Relaxed structures: R-3 Ba2BiSbO6(11-20) on I-42d SiO2(100)

2 cells of Ba2BiSbO6(11-20) on 3 of SiO2(100), with [2-201] along [011]; the film is strained by +4.2% and −0.1% in the plane and −1.7% along its normal. The learned potential PET-MAD placed the film on the substrate, for up to three pairs of terminations. DFT then relaxed up to 6 Å on each side of the interface, with the rest of the substrate held and the rest of the film rigid, and the same atoms of each slab alone.

The interface (24 Ba, 12 Bi, 168 O, 12 Sb and 48 Si atoms), relaxed in r2SCAN+rVV10:
264
Lattice="4.8856 7.2981 0 -9.7713 7.2981 0 0 0 50.4" pbc="T T F"
O -0.798 0.757 6.672
O -5.683 8.055 6.672
O -0.798 8.055 6.672
O 1.068 2.741 7.346
O -3.818 10.039 7.346
O 1.068 10.039 7.346
Si -0.168 1.635 7.731
Si -5.054 8.933 7.731
Si -0.168 8.933 7.731
Si -2.716 3.279 8.31
Si 2.17 3.279 8.31
Si -2.716 10.577 8.31
O -1.26 2.753 8.459
O -6.145 10.051 8.459
O -1.26 10.051 8.459
O 0.542 1.015 9.108
O -3.023 4.591 9.13
O 1.863 4.591 9.13
O -4.343 8.313 9.108
O 0.542 8.313 9.108
O -3.023 11.889 9.13
O -6.028 6.358 9.787
O -1.142 6.358 9.787
O 3.744 6.358 9.787
Si -7.282 5.525 10.339
Si -2.396 5.525 10.339
Si 2.49 5.525 10.339
Si -9.73 7.345 10.294
Si -4.845 7.345 10.294
Si 0.041 7.345 10.294
O -8.48 6.47 10.83
O -3.594 6.47 10.83
O 1.292 6.47 10.83
O -0.528 0.913 11.535
O -1.917 4.554 11.527
O 2.968 4.554 11.527
O -5.414 8.211 11.535
O -0.528 8.211 11.535
O -1.917 11.852 11.527
O -3.664 2.737 12.233
O 1.221 2.737 12.233
O -3.664 10.035 12.233
Si 0 1.825 12.761
Si -2.443 3.649 12.761
Si 2.443 3.649 12.761
Si -4.886 9.123 12.761
Si 0 9.123 12.761
Si -2.443 10.947 12.761
O -1.221 2.737 13.288
O -6.107 10.035 13.288
O -1.221 10.035 13.288
O 0.527 0.912 13.982
O -2.97 4.561 13.982
O 1.916 4.561 13.982
O -4.358 8.21 13.982
O 0.527 8.21 13.982
O -2.97 11.859 13.982
O -6.107 6.386 14.676
O -1.221 6.386 14.676
O 3.664 6.386 14.676
Si 0 0 15.203
Si -7.328 5.474 15.203
Si -2.443 5.474 15.203
Si 2.443 5.474 15.203
Si -4.886 7.298 15.203
Si 0 7.298 15.203
O -8.55 6.386 15.731
O -3.664 6.386 15.731
O 1.221 6.386 15.731
O -0.527 0.912 16.425
O -1.916 4.561 16.425
O 2.97 4.561 16.425
O -5.413 8.21 16.425
O -0.527 8.21 16.425
O -1.916 11.859 16.425
O -3.664 2.737 17.119
O 1.221 2.737 17.119
O -3.664 10.035 17.119
Si 0 1.825 17.646
Si -2.443 3.649 17.646
Si 2.443 3.649 17.646
Si -4.886 9.123 17.646
Si 0 9.123 17.646
Si -2.443 10.947 17.646
O -1.221 2.737 18.173
O -6.107 10.035 18.173
O -1.221 10.035 18.173
O 0.527 0.912 18.868
O -2.97 4.561 18.868
O 1.916 4.561 18.868
O -4.358 8.21 18.868
O 0.527 8.21 18.868
O -2.97 11.859 18.868
O -6.107 6.386 19.562
O -1.221 6.386 19.562
O 3.664 6.386 19.562
Si 0 0 20.089
Si -7.328 5.474 20.089
Si -2.443 5.474 20.089
Si 2.443 5.474 20.089
Si -4.886 7.298 20.089
Si 0 7.298 20.089
O -8.54 6.397 20.61
O -3.657 6.39 20.58
O 1.209 6.381 20.61
O -0.505 0.936 21.262
O 2.916 4.608 21.339
O -0.435 8.338 21.256
O -2.051 11.766 21.302
O -1.968 4.623 21.385
O -5.372 8.035 21.433
O 0.72 3.199 21.952
O -4.006 10.096 22.149
O -4.028 3.271 22.257
Si -0.185 1.951 22.453
Si 2.15 3.75 22.467
Si -0.11 9.287 22.527
Si -2.668 10.919 22.539
Si -2.524 3.755 22.634
Si -5.233 9.142 22.592
O -6.669 9.804 22.699
O -1.642 2.447 22.896
O -1.527 9.883 23.05
O 0.645 8.384 23.629
O 0.544 1.217 23.682
O -3.12 11.91 23.722
O 1.963 4.567 23.829
O 3.89 6.378 23.946
O -2.344 4.529 24.051
O -5.089 8.62 24.13
O -3.456 6.785 24.331
O -6.039 6.114 24.567
Si -0.055 0.155 24.76
Si 2.789 5.54 24.822
Si -2.27 5.884 24.928
O -0.868 6.664 24.868
Si -4.9 7.21 24.897
Si 0.45 7.631 25.037
Si -2.587 12.738 24.994
O 1.642 6.568 25.412
O -8.491 6.676 25.357
O -0.921 0.789 25.926
O -6.216 12.123 26.048
O 0.369 8.627 26.286
O -2.522 11.841 26.319
O -2.585 5.531 26.479
O -4.888 7.467 26.509
O 0.068 3.874 26.937
Ba -2.172 2.661 27.105
Ba -4.596 10.233 27.274
Bi 3.583 6.413 27.831
Bi -1.068 10.394 27.755
Sb -3.647 6.549 27.911
Ba -0.124 6.468 27.896
O -2.55 8.166 27.88
O -4.886 4.989 27.965
Ba -7.286 6.729 28.039
Sb 1.276 3.099 28.158
O 0.576 1.273 28.267
O 2.077 4.995 28.427
O -6.741 9.64 28.508
O 2.379 7.923 29.142
O -2.465 5.66 29.175
O -2.548 11.224 29.174
O -4.768 7.31 29.354
O -4.836 12.876 29.42
O -0.007 9.539 29.537
O 0.446 3.471 29.864
O 0.101 6.834 30.58
Ba -2.337 8.425 30.734
Sb 1.249 8.463 30.729
Sb -3.623 11.996 30.75
Ba -0.06 1.038 30.795
Bi -1.198 4.709 30.827
Ba -4.851 4.822 30.774
O -7.393 6.334 30.825
Bi -5.999 8.579 30.763
O -4.734 10.306 30.75
O -2.484 2.795 31.047
Ba 2.493 4.856 30.98
O 2.456 7.393 31.981
O -2.43 11.042 31.981
O -2.484 6.102 32.198
O -7.369 9.751 32.198
O 0.149 9.013 32.335
O -4.736 12.662 32.335
O 0.099 4.077 32.552
O -4.787 7.726 32.552
O 0.126 1.341 33.502
O -4.76 4.99 33.502
Ba 0.031 6.662 33.738
Ba -4.854 10.312 33.738
Ba -2.367 2.98 33.777
Sb 1.276 2.996 33.757
Ba -7.252 6.629 33.777
Sb -3.61 6.645 33.757
Bi 3.719 6.645 33.758
Bi -1.167 10.294 33.758
O 2.428 4.651 34.012
O -2.458 8.3 34.012
O -2.43 5.568 34.962
O -7.315 9.217 34.962
O 2.402 7.927 35.179
O -2.484 11.576 35.179
O 0.149 3.539 35.316
O -4.736 7.188 35.316
O 0.099 9.55 35.533
O -4.787 13.199 35.533
O 0.126 6.815 36.483
O -4.76 10.464 36.483
Ba 0.031 1.189 36.719
Ba -4.854 4.838 36.719
Bi -1.167 4.82 36.739
Bi -6.053 8.469 36.739
Sb 1.276 8.47 36.738
Sb -3.61 12.119 36.738
Ba 2.519 4.805 36.758
Ba -2.367 8.454 36.758
O -2.458 2.826 36.993
O -7.344 6.475 36.993
O 2.456 7.393 37.943
O -2.43 11.042 37.943
O -2.484 6.102 38.16
O -7.369 9.751 38.16
O 0.149 9.013 38.297
O -4.736 12.662 38.297
O 0.099 4.077 38.514
O -4.787 7.726 38.514
O 0.177 1.344 39.522
O -4.708 4.993 39.522
Ba -0.007 6.621 39.65
Ba -4.893 10.27 39.65
Sb 1.294 3.027 39.745
Ba -2.282 3.121 39.747
Sb -3.591 6.676 39.745
Bi 3.693 6.67 39.706
Ba -7.168 6.77 39.747
Bi -1.193 10.319 39.706
O 2.46 4.696 39.91
O -2.426 8.345 39.91
O 2.065 7.978 40.814
O -2.82 11.627 40.814
O -2.262 5.582 40.875
O -7.147 9.231 40.875
O 0.228 3.608 41.261
O -4.658 7.257 41.261
O -0.27 9.682 41.938
O -5.155 13.331 41.938
O -0.109 7.005 42.417
O -4.995 10.654 42.417
Sb 1.23 8.537 42.489
Sb -3.656 12.186 42.489
O -2.579 2.93 42.572
O -7.465 6.579 42.572
Ba 2.259 4.975 42.726
Ba -2.627 8.624 42.726
Ba -0.185 1.37 42.773
Ba -5.071 5.019 42.773
Bi -1.475 5.164 42.848
Bi -6.36 8.813 42.848
O -2.972 6.217 43.72
O 2.359 7.59 43.685
O -7.857 9.866 43.72
O -2.526 11.239 43.685

The strained slab of R-3 Ba2BiSbO6(11-20) alone (24 Ba, 12 Bi, 72 O and 12 Sb atoms), relaxed in r2SCAN+rVV10:
120
Lattice="4.8856 7.2981 0 -9.7713 7.2981 0 0 0 30.24" pbc="T T F"
O 0.21 3.844 6.675
O -4.676 7.492 6.675
O 0.648 8.88 6.666
O -4.238 12.528 6.666
Bi 4.034 6.28 7.526
Bi -0.851 9.93 7.526
Ba -2.138 2.781 7.62
Ba -7.024 6.431 7.621
Ba 0.309 6.47 7.649
Ba -4.576 10.118 7.649
O 0.25 1.233 7.82
O -4.636 4.882 7.82
Sb 1.33 2.92 7.888
Sb -3.556 6.569 7.888
O 2.648 4.469 7.958
O -2.237 8.117 7.958
O -2.051 5.434 8.436
O -6.936 9.084 8.435
O 2.33 7.819 9.116
O -2.556 11.468 9.116
O -0.059 9.505 9.485
O -4.944 13.154 9.485
O 0.479 3.496 9.551
O -4.406 7.145 9.551
O 0.096 6.744 10.473
O -4.79 10.392 10.473
Ba -0.038 1.037 10.621
Ba -4.923 4.686 10.621
Sb 1.268 8.419 10.628
Sb -3.617 12.068 10.628
Bi -1.125 4.785 10.674
Ba 2.57 4.83 10.721
Bi -6.01 8.435 10.674
Ba -2.316 8.479 10.721
O -2.495 2.799 10.835
O -7.381 6.448 10.835
O 2.466 7.375 11.853
O -2.42 11.024 11.853
O -2.474 6.085 12.071
O -7.36 9.734 12.071
O 0.159 8.995 12.208
O -4.727 12.644 12.208
O 0.109 4.059 12.425
O -4.777 7.708 12.425
O 0.136 1.324 13.374
O -4.75 4.973 13.374
Ba -2.357 2.963 13.65
Sb 1.286 2.978 13.63
Ba -7.242 6.612 13.65
Sb -3.6 6.628 13.63
Ba 0.041 6.645 13.61
Bi 3.728 6.627 13.63
Ba -4.845 10.294 13.61
Bi -1.157 10.276 13.63
O 2.437 4.633 13.884
O -2.448 8.282 13.884
O -2.42 5.551 14.834
O -7.306 9.2 14.834
O 2.412 7.909 15.052
O -2.474 11.558 15.052
O 0.159 3.522 15.189
O -4.727 7.171 15.189
O 0.109 9.533 15.406
O -4.777 13.182 15.406
O 0.136 6.797 16.356
O -4.75 10.446 16.356
Ba 0.041 1.171 16.592
Ba -4.845 4.821 16.592
Bi -1.157 4.803 16.611
Ba 2.529 4.787 16.631
Ba -2.357 8.436 16.631
Bi -6.043 8.452 16.611
Sb 1.286 8.452 16.611
Sb -3.6 12.101 16.611
O -2.448 2.809 16.866
O -7.334 6.458 16.866
O 2.466 7.375 17.816
O -2.42 11.024 17.816
O -2.474 6.085 18.033
O -7.36 9.734 18.033
O 0.159 8.995 18.17
O -4.727 12.644 18.17
O 0.109 4.059 18.387
O -4.777 7.708 18.387
O 0.187 1.327 19.394
O -4.699 4.976 19.394
Ba 0.003 6.603 19.522
Ba -4.883 10.252 19.522
Sb 1.304 3.01 19.617
Ba -2.273 3.104 19.619
Sb -3.582 6.659 19.617
Bi 3.703 6.652 19.578
Ba -7.158 6.753 19.619
Bi -1.183 10.301 19.578
O 2.47 4.678 19.782
O -2.416 8.328 19.782
O -2.252 5.564 20.748
O 2.075 7.96 20.687
O -7.137 9.213 20.748
O -2.81 11.609 20.687
O 0.238 3.591 21.134
O -4.648 7.239 21.134
O -0.26 9.665 21.81
O -5.146 13.314 21.81
O -0.1 6.988 22.29
O -4.985 10.637 22.29
O -2.569 2.912 22.444
O -7.455 6.561 22.444
Sb 1.239 8.52 22.361
Sb -3.646 12.169 22.361
Ba -0.176 1.353 22.646
Ba -5.061 5.002 22.646
Ba 2.268 4.957 22.598
Ba -2.617 8.606 22.598
Bi -1.465 5.147 22.72
Bi -6.351 8.796 22.72
O -2.962 6.199 23.593
O 2.369 7.573 23.557
O -7.847 9.848 23.593
O -2.517 11.222 23.557

The interface (24 Ba, 12 Bi, 168 O, 12 Sb and 48 Si atoms), relaxed in r2SCAN+rVV10:
264
Lattice="4.8856 7.2981 0 -9.7713 7.2981 0 0 0 50.4" pbc="T T F"
O -0.798 0.757 6.57
O -5.683 8.055 6.57
O -0.798 8.055 6.57
O 1.068 2.741 7.245
O -3.818 10.039 7.245
O 1.068 10.039 7.245
Si -0.168 1.635 7.629
Si -5.054 8.933 7.629
Si -0.168 8.933 7.629
Si -2.716 3.279 8.208
Si 2.17 3.279 8.208
Si -2.716 10.577 8.208
O -1.26 2.753 8.357
O -6.145 10.051 8.357
O -1.26 10.051 8.357
O 0.542 1.015 9.006
O -3.023 4.591 9.028
O 1.863 4.591 9.028
O -4.343 8.313 9.006
O 0.542 8.313 9.006
O -3.023 11.889 9.028
O -6.028 6.358 9.685
O -1.142 6.358 9.685
O 3.744 6.358 9.685
Si -7.282 5.525 10.237
Si -2.396 5.525 10.237
Si 2.49 5.525 10.237
Si -9.73 7.345 10.192
Si -4.845 7.345 10.192
Si 0.041 7.345 10.192
O -8.48 6.47 10.728
O -3.594 6.47 10.728
O 1.292 6.47 10.728
O -0.528 0.913 11.433
O -1.917 4.554 11.426
O 2.968 4.554 11.426
O -5.414 8.211 11.433
O -0.528 8.211 11.433
O -1.917 11.852 11.426
O -3.664 2.737 12.131
O 1.221 2.737 12.131
O -3.664 10.035 12.131
Si 0 1.825 12.659
Si -2.443 3.649 12.659
Si 2.443 3.649 12.659
Si -4.886 9.123 12.659
Si 0 9.123 12.659
Si -2.443 10.947 12.659
O -1.221 2.737 13.186
O -6.107 10.035 13.186
O -1.221 10.035 13.186
O 0.527 0.912 13.88
O -2.97 4.561 13.88
O 1.916 4.561 13.88
O -4.358 8.21 13.88
O 0.527 8.21 13.88
O -2.97 11.859 13.88
O -6.107 6.386 14.574
O -1.221 6.386 14.574
O 3.664 6.386 14.574
Si 0 0 15.101
Si -7.328 5.474 15.101
Si -2.443 5.474 15.101
Si 2.443 5.474 15.101
Si -4.886 7.298 15.101
Si 0 7.298 15.101
O -8.55 6.386 15.629
O -3.664 6.386 15.629
O 1.221 6.386 15.629
O -0.527 0.912 16.323
O -1.916 4.561 16.323
O 2.97 4.561 16.323
O -5.413 8.21 16.323
O -0.527 8.21 16.323
O -1.916 11.859 16.323
O -3.664 2.737 17.017
O 1.221 2.737 17.017
O -3.664 10.035 17.017
Si 0 1.825 17.544
Si -2.443 3.649 17.544
Si 2.443 3.649 17.544
Si -4.886 9.123 17.544
Si 0 9.123 17.544
Si -2.443 10.947 17.544
O -1.221 2.737 18.072
O -6.107 10.035 18.072
O -1.221 10.035 18.072
O 0.527 0.912 18.766
O -2.97 4.561 18.766
O 1.916 4.561 18.766
O -4.358 8.21 18.766
O 0.527 8.21 18.766
O -2.97 11.859 18.766
O -6.107 6.386 19.46
O -1.221 6.386 19.46
O 3.664 6.386 19.46
Si 0 0 19.987
Si -7.328 5.474 19.987
Si -2.443 5.474 19.987
Si 2.443 5.474 19.987
Si -4.886 7.298 19.987
Si 0 7.298 19.987
O -8.549 6.386 20.52
O -3.674 6.374 20.516
O 1.231 6.4 20.516
O -0.592 0.829 21.233
O 2.851 4.476 21.204
O -1.887 4.58 21.215
O -0.532 8.242 21.178
O -5.328 8.292 21.193
O -1.847 11.902 21.196
O -3.693 2.828 21.806
O 1.24 2.454 22.028
O -3.73 10.316 21.984
Si 2.366 3.542 22.432
Si -2.441 3.649 22.411
Si -4.844 9.229 22.419
Si -0.003 9.196 22.363
Si -0.088 1.67 22.507
Si -2.389 11.079 22.466
O -1.249 2.692 22.944
O -1.252 10.046 22.924
O -6.124 10.035 22.999
O 1.714 4.435 23.61
O -4.2 8.333 23.59
O 0.577 8.368 23.608
O -2.941 4.487 23.698
O -2.651 12.09 23.693
O 0.195 0.683 23.772
O -1.207 6.442 23.808
O 3.629 5.883 24.639
Si -2.269 5.571 24.691
O -6.048 6.819 24.695
Si -0.16 7.382 24.66
Si 2.14 5.247 24.933
Si -7.062 5.585 25.029
Si -4.634 7.607 24.965
Si -5.004 14.27 24.992
O 1.118 6.488 25.209
O -3.503 6.459 25.317
O -3.616 13.566 25.526
O -0.954 8.031 25.873
O -1.442 4.993 25.958
O -4.695 8.576 26.24
O 2.045 4.371 26.278
O -1.659 12.03 26.252
O -0.492 0.429 26.386
O -2.698 2.284 26.991
Ba -0.262 3.028 27.238
Ba -2.417 9.806 27.285
O -7.726 8.381 27.585
Bi -1.65 6.398 27.707
Bi -6.394 10.32 27.701
Ba 2.041 6.976 27.768
Sb -9.033 6.921 27.878
Ba -5.375 6.593 27.974
O -5.269 12.638 27.965
Sb -3.923 3.044 28.195
O -3.21 4.937 28.181
O -0.062 8.673 28.358
O -0.649 11.241 28.866
O -0.319 0.741 29.033
O -0.261 5.321 29.049
O -7.827 6.177 29.232
O -5.196 9.242 29.233
O 2.132 3.737 29.435
O -2.829 7.651 29.462
O -3.055 2.72 29.875
O 1.987 6.461 30.463
Sb 0.87 4.85 30.696
Ba -7.64 8.533 30.741
Sb -4.04 8.577 30.732
O -2.915 10.266 30.673
Ba -5.305 12.183 30.747
Bi -1.568 1.367 30.816
Bi -1.658 12.038 30.753
Ba -2.802 5.106 30.858
O -5.16 6.923 30.915
Ba -0.418 8.499 30.867
O -0.235 3.209 31.039
O -0.348 5.942 31.963
O -5.233 9.591 31.963
O 4.592 7.233 32.18
O -0.294 10.882 32.18
O 1.959 4.322 32.317
O -2.927 7.971 32.317
O 2.01 9.258 32.534
O -2.876 12.907 32.534
O -2.903 4.695 33.484
O -7.789 8.344 33.484
Sb -4.053 3.041 33.74
Sb -8.939 6.69 33.74
Bi -1.61 6.69 33.74
Ba 2.077 6.672 33.72
Bi -6.496 10.339 33.74
Ba -2.809 10.321 33.72
Ba -0.411 3.057 33.76
Ba -5.296 6.706 33.76
O -0.319 8.684 33.994
O -5.205 12.333 33.994
O -0.348 0.469 34.944
O -5.233 4.118 34.944
O -0.294 5.408 35.162
O -5.179 9.057 35.162
O -2.927 2.498 35.299
O -7.812 6.147 35.299
O 2.01 3.785 35.516
O -2.876 7.434 35.516
O 1.983 6.52 36.465
O -2.903 10.169 36.465
Bi -1.61 1.217 36.721
Ba -2.809 4.848 36.701
Bi -6.496 4.866 36.721
Sb 0.832 4.865 36.721
Ba -7.694 8.497 36.701
Sb -4.053 8.514 36.721
Ba -0.411 8.53 36.741
Ba -5.296 12.179 36.741
O -0.319 3.211 36.975
O -5.205 6.86 36.975
O -0.348 5.942 37.925
O -5.233 9.591 37.925
O 4.592 7.233 38.143
O -0.294 10.882 38.143
O 1.959 4.322 38.28
O -2.927 7.971 38.28
O 2.01 9.258 38.497
O -2.876 12.907 38.497
O -2.88 4.617 39.565
O -7.766 8.266 39.565
Ba -0.524 2.916 39.736
Ba -5.41 6.565 39.736
Bi -1.685 6.798 39.694
Sb 0.818 10.293 39.729
Bi -6.571 10.447 39.694
Sb -4.067 13.942 39.729
Ba 2.112 6.797 39.789
Ba -2.774 10.446 39.789
O -0.381 8.631 39.884
O -5.267 12.28 39.884
O 1.512 4.235 40.92
O -3.373 7.884 40.92
O -0.282 0.26 41.05
O -5.167 3.909 41.05
O 2.071 9.378 41.082
O -2.815 13.027 41.082
O -0.774 6.055 41.996
O -5.66 9.704 41.996
O -0.66 3.412 42.555
Sb 0.722 4.921 42.565
O 1.84 6.578 42.553
O -5.546 7.061 42.555
Sb -4.164 8.57 42.565
O -3.046 10.227 42.553
Ba -3.133 5.06 42.738
Ba -8.019 8.709 42.738
Ba -0.696 8.729 42.764
Ba -5.582 12.379 42.764
Bi -2 1.636 42.989
Bi -6.886 5.285 42.989
O -3.522 2.686 43.814
O 1.857 3.98 43.764
O -8.408 6.335 43.814
O -3.028 7.629 43.764

The strained slab of R-3 Ba2BiSbO6(11-20) alone (24 Ba, 12 Bi, 72 O and 12 Sb atoms), relaxed in r2SCAN+rVV10:
120
Lattice="4.8856 7.2981 0 -9.7713 7.2981 0 0 0 30.24" pbc="T T F"
O -0.179 0.261 6.573
O -5.065 3.909 6.573
O 0.309 5.213 6.55
O -4.577 8.862 6.55
Bi -1.215 6.264 7.365
Bi -6.101 9.912 7.364
Ba -0.08 2.844 7.642
Ba -4.966 6.492 7.642
Ba 2.361 6.472 7.596
Ba -2.525 10.12 7.597
Sb -3.945 2.988 7.788
O -2.587 4.521 7.813
Sb -8.83 6.637 7.788
O -7.471 8.169 7.814
O -0.178 8.634 7.81
O -5.065 12.284 7.81
O -2.446 1.86 8.348
O -7.332 5.508 8.348
O 1.967 4.013 9.312
O -0.389 5.819 9.26
O -2.918 7.663 9.312
O -5.275 9.469 9.26
O -4.755 3.682 9.422
O -9.64 7.332 9.422
O 2.05 6.585 10.479
O -2.835 10.235 10.479
Sb 0.85 4.915 10.627
Ba -2.69 4.984 10.615
Ba -0.436 8.409 10.563
Ba -7.575 8.633 10.615
Sb -4.035 8.564 10.627
Ba -5.322 12.058 10.562
Bi 3.356 8.39 10.667
Bi -1.53 12.039 10.667
O -0.33 3.293 10.774
O -5.216 6.942 10.774
O -0.346 5.945 11.853
O -5.231 9.594 11.853
O 4.594 7.236 12.071
O -0.292 10.885 12.071
O 1.961 4.325 12.208
O -2.925 7.974 12.208
O 2.011 9.261 12.425
O -2.874 12.91 12.425
O -2.901 4.699 13.374
O -7.787 8.347 13.374
Sb -4.051 3.044 13.63
Ba -0.409 3.06 13.65
Sb -8.937 6.693 13.63
Ba -5.294 6.709 13.65
Bi -1.608 6.693 13.63
Ba 2.079 6.676 13.611
Bi -6.494 10.342 13.63
Ba -2.807 10.324 13.611
O -0.317 8.687 13.884
O -5.203 12.336 13.884
O -0.346 0.472 14.835
O -5.231 4.121 14.835
O -0.292 5.411 15.052
O -5.177 9.06 15.052
O -2.925 2.501 15.189
O -7.81 6.15 15.189
O 2.011 3.788 15.406
O -2.874 7.437 15.406
O 1.984 6.523 16.356
O -2.901 10.172 16.356
Bi -1.608 1.22 16.611
Bi -6.494 4.869 16.611
Ba -2.807 4.851 16.592
Sb 0.834 4.868 16.611
Ba -7.692 8.5 16.592
Sb -4.051 8.518 16.611
Ba -0.409 8.533 16.631
Ba -5.294 12.182 16.631
O -0.317 3.214 16.866
O -5.203 6.863 16.866
O -0.346 5.945 17.816
O -5.231 9.594 17.816
O 4.594 7.236 18.033
O -0.292 10.885 18.033
O 1.961 4.325 18.17
O -2.925 7.974 18.17
O 2.011 9.261 18.387
O -2.874 12.91 18.387
O -2.878 4.621 19.456
O -7.764 8.27 19.456
Ba -0.522 2.92 19.626
Ba -5.408 6.569 19.626
Bi -1.683 6.801 19.584
Sb 0.82 10.296 19.619
Bi -6.569 10.45 19.584
Sb -4.065 13.945 19.619
Ba 2.114 6.8 19.679
Ba -2.772 10.449 19.679
O -0.38 8.634 19.774
O -5.265 12.283 19.774
O 1.514 4.238 20.811
O -3.371 7.887 20.811
O -0.28 0.263 20.941
O -5.165 3.912 20.941
O 2.073 9.381 20.973
O -2.813 13.03 20.973
O -0.772 6.058 21.886
O -5.658 9.707 21.886
O -0.658 3.415 22.445
O 1.842 6.581 22.443
O -5.544 7.064 22.445
O -3.044 10.23 22.443
Sb 0.724 4.924 22.455
Sb -4.162 8.573 22.455
Ba -3.131 5.063 22.628
Ba -8.017 8.712 22.628
Ba -0.694 8.733 22.655
Ba -5.58 12.382 22.655
Bi -1.998 1.639 22.879
Bi -6.884 5.288 22.879
O -3.52 2.689 23.704
O 1.859 3.983 23.654
O -8.406 6.338 23.704
O -3.026 7.632 23.654
